Relaxed crystal structures

Ni2SiO3(O2) (P-6m2), relaxed in r2SCAN+U:
{"group": "P-6m2", "cell": {"a": 3.105, "c": 8.926}, "sites": [["Ni", "2g", 0, 0, 0.3097], ["Si", "1c", "1/3", "2/3", 0], ["O", "1a", 0, 0, 0], ["O", "2h", "1/3", "2/3", 0.187], ["O", "2i", "2/3", "1/3", 0.4183]]}

Ni2SiO3(O2) (P-1), relaxed in r2SCAN+U:
{"group": "P-1", "cell": {"a": 7.326, "b": 7.914, "c": 5.744, "alpha": 89.05, "beta": 102.87, "gamma": 106.85}, "sites": [["Ni", "2i", 0.3212, 0.7064, 0.4585], ["Ni", "2i", 0.309, 0.7022, 0.9488], ["Ni", "2i", 0.1136, 0.384, 0.6443], ["Ni", "2i", 0.1085, 0.9166, 0.1632], ["Si", "2i", 0.2993, 0.0643, 0.7011], ["Si", "2i", 0.2919, 0.3315, 0.1995], ["O", "2i", 0.1045, 0.1506, 0.127], ["O", "2i", 0.1095, 0.6848, 0.1975], ["O", "2i", 0.287, 0.4563, 0.971], ["O", "2i", 0.288, 0.9362, 0.9263], ["O", "2i", 0.1161, 0.1496, 0.6586], ["O", "2i", 0.1319, 0.6265, 0.647], ["O", "2i", 0.2831, 0.4397, 0.4332], ["O", "2i", 0.2931, 0.9562, 0.4605], ["O", "2i", 0.4902, 0.2687, 0.2549], ["O", "2i", 0.5064, 0.2293, 0.7543]]}

Ni2SiO3(O2) (P21/c), relaxed in r2SCAN+U:
{"group": "P2_1/c", "cell": {"a": 5.658, "b": 7.81, "c": 9.543, "beta": 124.8}, "sites": [["Ni", "4e", 0.0972, 0.1243, 0.1356], ["Ni", "4e", 0.2462, 0.0054, 0.4955], ["Si", "4e", 0.2852, 0.7373, 0.7501], ["O", "4e", 0.1223, 0.7008, 0.8453], ["O", "4e", 0.1625, 0.5815, 0.1491], ["O", "4e", 0.1945, 0.595, 0.6], ["O", "4e", 0.3634, 0.0917, 0.3667], ["O", "4e", 0.3664, 0.228, 0.6167]]}

Ni2SiO3(O2) (C2/m), relaxed in r2SCAN+U:
{"group": "C2/m", "cell": {"a": 5.173, "b": 8.921, "c": 16.241, "beta": 92.91}, "sites": [["Ni", "4g", 0, 0.1648, 0], ["Ni", "4i", 0.1563, 0, 0.8534], ["Ni", "8j", 0.142, 0.3398, 0.8566], ["Si", "8j", 0.052, 0.1683, 0.3132], ["O", "4i", 0.0085, 0, 0.3443], ["O", "4i", 0.1582, 0, 0.0785], ["O", "4i", 0.3928, 0, 0.5129], ["O", "4i", 0.488, 0, 0.8001], ["O", "8j", 0.0337, 0.1724, 0.2116], ["O", "8j", 0.1694, 0.2738, 0.6523], ["O", "8j", 0.1937, 0.3122, 0.0783]]}

Ni2SiO3(O2) (C2), relaxed in r2SCAN+U:
{"group": "C2", "cell": {"a": 5.172, "b": 9.03, "c": 38.052, "beta": 93.66}, "sites": [["O", "2a", 0, 0, 0], ["O", "2a", 0, 0.3332, 0], ["O", "2a", 0, 0.6668, 0], ["Ni", "4c", 0.3483, 0, 0.0314], ["Ni", "4c", 0.3481, 0.3334, 0.0314], ["Ni", "4c", 0.3481, 0.6666, 0.0314], ["O", "4c", 0.6968, 0, 0.0626], ["O", "4c", 0.6961, 0.3339, 0.0629], ["O", "4c", 0.6961, 0.6661, 0.0629], ["Ni", "4c", 0.044, 0, 0.0943], ["Ni", "4c", 0.0443, 0.3332, 0.0942], ["Ni", "4c", 0.0443, 0.6668, 0.0942], ["O", "4c", 0.406, 0, 0.126], ["O", "4c", 0.3877, 0.3352, 0.1254], ["O", "4c", 0.3877, 0.6648, 0.1254], ["Ni", "4c", 0.7444, 0, 0.1568], ["Ni", "4c", 0.7365, 0.3367, 0.1581], ["Ni", "4c", 0.7365, 0.6633, 0.1581], ["O", "4c", 0.0658, 0, 0.1817], ["O", "4c", 0.0908, 0.3364, 0.1853], ["O", "4c", 0.0907, 0.6635, 0.1853], ["Si", "4c", 0.1148, 0.3345, 0.2287], ["Si", "4c", 0.1148, 0.6655, 0.2287], ["O", "4c", 0.6495, 0, 0.2435], ["O", "4c", 0.8555, 0.2652, 0.2428], ["O", "4c", 0.3557, 0.2349, 0.2428], ["O", "4c", 0.1357, 0.0018, 0.2979], ["O", "4c", 0.3103, -0.0497, 0.3165], ["O", "4c", 0.1532, 0.2295, 0.3622], ["O", "4c", 0.3036, 0.302, 0.3464], ["Si", "2b", 0, 0.4934, 0.5], ["O", "4c", 0.1716, 0.5902, 0.4743], ["O", "4c", 0.8049, 0.3967, 0.4742], ["Si", "4c", 0.2068, 0.5831, 0.4322], ["Si", "4c", 0.7325, 0.4105, 0.432], ["O", "4c", 0.9775, 0.4824, 0.4139], ["O", "4c", 0.1798, 0.7477, 0.4163], ["O", "4c", 0.4834, 0.5145, 0.4244]]}

Ni2SiO3(O2) (P-1), relaxed in r2SCAN+U:
{"group": "P-1", "cell": {"a": 4.824, "b": 4.873, "c": 8.81, "alpha": 85.73, "beta": 100.38, "gamma": 119.73}, "sites": [["O", "1a", 0, 0, 0], ["O", "2i", 0.3122, 0.608, 0.0013], ["Ni", "2i", 0.7083, 0.6741, 0.137], ["Ni", "2i", 0.0367, 0.3253, 0.1384], ["O", "2i", 0.7304, 0.9978, 0.2515], ["O", "2i", 0.422, 0.3268, 0.2596], ["O", "2i", 0.0895, 0.6831, 0.2542], ["Si", "2i", 0.4321, 0.0045, 0.3152], ["O", "1f", 0.5, 0, 0.5]]}

Ni2SiO3(O2) (P-1), relaxed in r2SCAN+U:
{"group": "P-1", "cell": {"a": 5.23, "b": 5.297, "c": 6.892, "alpha": 110.36, "beta": 110.5, "gamma": 90.1}, "sites": [["Ni", "1a", 0, 0, 0], ["Ni", "1b", 0, 0, 0.5], ["Ni", "1c", 0, 0.5, 0], ["Ni", "1f", 0.5, 0, 0.5], ["Si", "2i", 0.3894, 0.6127, 0.7541], ["O", "2i", 0.1396, 0.8857, 0.2659], ["O", "2i", 0.1776, 0.6795, 0.8826], ["O", "2i", 0.288, 0.3101, 0.0897], ["O", "2i", 0.3179, 0.2875, 0.609], ["O", "2i", 0.3224, 0.8166, 0.6169]]}

Ni2SiO3(O2) (P21/c), relaxed in r2SCAN+U:
{"group": "P2_1/c", "cell": {"a": 7.542, "b": 4.59, "c": 9.902, "beta": 112.46}, "sites": [["Ni", "4e", 0.2997, 0.013, 0.181], ["Ni", "4e", 0.0889, 0.5063, 0.8973], ["Si", "4e", 0.706, 0.063, 0.1417], ["O", "4e", 0.2741, 0.7927, 0.0037], ["O", "4e", 0.1034, 0.7431, 0.2368], ["O", "4e", 0.5364, 0.1943, 0.1827], ["O", "4e", 0.2806, 0.2868, 0.8564], ["O", "4e", 0.1044, 0.2996, 0.0627]]}

Ni2SiO3(O2) (C2/m), relaxed in r2SCAN+U:
{"group": "C2/m", "cell": {"a": 5.235, "b": 9.06, "c": 14.379, "beta": 95.93}, "sites": [["Ni", "4g", 0, 0.1667, 0], ["Ni", "4i", 0.8814, 0, 0.1608], ["Ni", "8j", 0.8777, 0.3321, 0.1608], ["Si", "8j", 0.1014, 0.1667, 0.3572], ["O", "4i", 0.1132, 0, 0.3957], ["O", "4i", 0.1723, 0, 0.0885], ["O", "4i", 0.5648, 0, 0.2284], ["O", "4i", 0.5902, 0, 0.3186], ["O", "8j", 0.0687, 0.1667, 0.242], ["O", "8j", 0.8616, 0.2494, 0.3956], ["O", "8j", 0.2015, 0.3236, 0.0885]]}

Ni2SiO3(O2) (C2/m), relaxed in HSE06:
{"group": "C2/m", "cell": {"a": 4.915, "b": 8.293, "c": 8.702, "beta": 98.52}, "sites": [["Ni", "8j", 0.113, 0.1632, 0.8635], ["Si", "4i", 0.4452, 0, 0.3141], ["O", "2a", 0, 0, 0], ["O", "2d", 0, 0.5, 0.5], ["O", "4g", 0, 0.3029, 0], ["O", "4i", 0.2503, 0, 0.7473], ["O", "8j", 0.2271, 0.3376, 0.7465]]}

Ni2SiO3(O2) (P-1), relaxed in HSE06:
{"group": "P-1", "cell": {"a": 7.328, "b": 7.876, "c": 5.739, "alpha": 88.84, "beta": 103.29, "gamma": 107.19}, "sites": [["Ni", "2i", 0.3183, 0.7061, 0.4582], ["Ni", "2i", 0.3099, 0.702, 0.9477], ["Ni", "2i", 0.1189, 0.3843, 0.647], ["Ni", "2i", 0.1061, 0.9151, 0.1645], ["Si", "2i", 0.3011, 0.0639, 0.7009], ["Si", "2i", 0.2921, 0.3313, 0.2016], ["O", "2i", 0.1043, 0.1489, 0.1225], ["O", "2i", 0.1053, 0.6852, 0.2019], ["O", "2i", 0.289, 0.4597, 0.9755], ["O", "2i", 0.2871, 0.9316, 0.9226], ["O", "2i", 0.1204, 0.1521, 0.6613], ["O", "2i", 0.1374, 0.6237, 0.65], ["O", "2i", 0.2818, 0.4379, 0.4348], ["O", "2i", 0.2905, 0.9575, 0.4574], ["O", "2i", 0.4909, 0.2697, 0.2582], ["O", "2i", 0.5123, 0.2274, 0.7562]]}

Ni2SiO3(O2) (P-1), relaxed in r2SCAN+U:
{"group": "P-1", "cell": {"a": 4.741, "b": 32.594, "c": 5.952, "alpha": 86.28, "beta": 90.01, "gamma": 88.57}, "sites": [["Ni", "1a", 0, 0, 0], ["Ni", "1b", 0, 0, 0.5], ["Si", "2i", 0.4213, 0.0293, 0.2399], ["O", "2i", 0.7627, 0.0289, 0.2397], ["O", "2i", 0.7152, 0.0172, 0.7435], ["O", "2i", 0.2658, 0.0507, 0.0131], ["O", "2i", 0.2659, 0.0507, 0.4515], ["Ni", "2i", 0.4803, 0.0704, 0.726], ["Ni", "2i", 0.9778, 0.0849, 0.2207], ["O", "2i", 0.7566, 0.1047, 0.9324], ["O", "2i", 0.7566, 0.1046, 0.494], ["Si", "2i", 0.9048, 0.126, 0.7054], ["O", "2i", 0.2461, 0.1264, 0.7051], ["O", "2i", 0.1941, 0.1382, 0.2003], ["Ni", "2i", 0.4734, 0.1555, -0.0554], ["Ni", "2i", 0.4733, 0.1552, 0.4444], ["O", "2i", 0.7525, 0.1725, 0.688], ["O", "2i", 0.7, 0.1843, 0.1846], ["Si", "2i", 0.0412, 0.1846, 0.1846], ["O", "2i", 0.1898, 0.2061, -0.0421], ["O", "2i", 0.1899, 0.206, 0.3963], ["Ni", "2i", -0.0299, 0.2256, 0.6704], ["Ni", "2i", 0.4634, 0.2406, 0.1654], ["O", "2i", 0.6808, 0.2592, 0.8781], ["O", "2i", 0.6808, 0.2593, 0.4389], ["Si", "2i", 0.5258, 0.28, 0.6512], ["O", "2i", 0.1849, 0.2821, 0.6504], ["O", "2i", 0.2237, 0.2938, 0.1459], ["Ni", "2i", -0.057, 0.3109, -0.1042], ["Ni", "2i", -0.056, 0.3112, 0.385], ["O", "2i", 0.6689, 0.3268, 0.6353], ["O", "2i", 0.7053, 0.3373, 0.1308], ["Si", "2i", 0.3682, 0.3403, 0.1298], ["O", "2i", 0.2251, 0.3613, -0.1025], ["O", "2i", 0.2245, 0.3614, 0.3455], ["Ni", "2i", 0.3967, 0.3714, 0.6197], ["O", "2i", 0.6814, 0.4142, 0.449], ["O", "2i", 0.8698, 0.4256, 0.5664], ["O", "2i", 1.0768, 0.453, 0.0574], ["O", "2i", 0.3015, 0.4542, -0.0372], ["O", "2i", 0.3998, 0.4935, 0.4526]]}

Ni2SiO3(O2) (Pm), relaxed in r2SCAN+U:
{"group": "Pm", "cell": {"a": 5.746, "b": 5.664, "c": 22.766, "beta": 93.4}, "sites": [["Ni", "1a", 0, 0, 0], ["Ni", "1a", 0.0854, 0, 0.3662], ["Ni", "1a", 0.499, 0, 0.9973], ["Ni", "1a", 0.5854, 0, 0.3662], ["Ni", "1b", 0.0452, 0.5, 0.1946], ["Ni", "1b", 0.1315, 0.5, 0.5608], ["Ni", "1b", 0.545, 0.5, 0.1946], ["Ni", "1b", 0.6318, 0.5, 0.5634], ["Ni", "2c", 0.2721, 0.2512, 0.0953], ["Ni", "2c", 0.3589, 0.2489, 0.4655], ["Ni", "2c", 0.7717, 0.251, 0.0954], ["Ni", "2c", 0.8585, 0.2489, 0.4653], ["Si", "1a", 0.3033, 0, 0.2294], ["Si", "1a", 0.3905, 0, 0.6004], ["Si", "1a", 0.8032, 0, 0.2294], ["Si", "1a", 0.8912, 0, 0.6003], ["Si", "1b", 0.2403, 0.5, 0.9604], ["Si", "1b", 0.3273, 0.5, 0.3314], ["Si", "1b", 0.7413, 0.5, 0.9606], ["Si", "1b", 0.8272, 0.5, 0.3314], ["O", "1a", 0.0193, 0, 0.0863], ["O", "1a", 0.0625, 0, 0.2689], ["O", "1a", 0.1058, 0, 0.4538], ["O", "1a", 0.1494, 0, 0.6374], ["O", "1a", 0.206, 0, 0.7854], ["O", "1a", 0.3944, 0, 0.7649], ["O", "1a", 0.4659, 0, 0.9022], ["O", "1a", 0.5189, 0, 0.0839], ["O", "1a", 0.5626, 0, 0.2689], ["O", "1a", 0.606, 0, 0.4539], ["O", "1a", 0.6444, 0, 0.8759], ["O", "1a", 0.6496, 0, 0.6369], ["O", "1b", 0.0247, 0.5, 0.1071], ["O", "1b", 0.0679, 0.5, 0.2919], ["O", "1b", 0.1105, 0.5, 0.4745], ["O", "1b", 0.2283, 0.5, 0.7977], ["O", "1b", 0.4235, 0.5, 0.7811], ["O", "1b", 0.4824, 0.5, 0.9239], ["O", "1b", 0.5245, 0.5, 0.107], ["O", "1b", 0.568, 0.5, 0.2919], ["O", "1b", 0.6111, 0.5, 0.477], ["O", "1b", 0.6398, 0.5, 0.6582], ["O", "1b", 0.8277, 0.5, 0.6857], ["O", "1b", 0.9819, 0.5, 0.9234], ["O", "2c", 0.2487, 0.2555, 0.9988], ["O", "2c", 0.2948, 0.2421, 0.1925], ["O", "2c", 0.3361, 0.2579, 0.3684], ["O", "2c", 0.3808, 0.2444, 0.562], ["O", "2c", 0.7503, 0.2553, 0.9988], ["O", "2c", 0.7944, 0.2421, 0.1924], ["O", "2c", 0.8357, 0.2579, 0.3684], ["O", "2c", 0.8824, 0.2448, 0.5621]]}

Ni2SiO4 (Pmma), relaxed in r2SCAN+U:
{"group": "Pmma", "cell": {"a": 5.706, "b": 2.874, "c": 8.365}, "sites": [["Ni", "2c", 0, 0, 0.5], ["Ni", "2f", 0.25, 0.5, 0.232], ["Si", "2e", 0.25, 0, 0.8616], ["O", "4i", 0.0085, 0, 0.7621], ["O", "2f", 0.25, 0.5, 0.969], ["O", "2f", 0.25, 0.5, 0.4696]]}
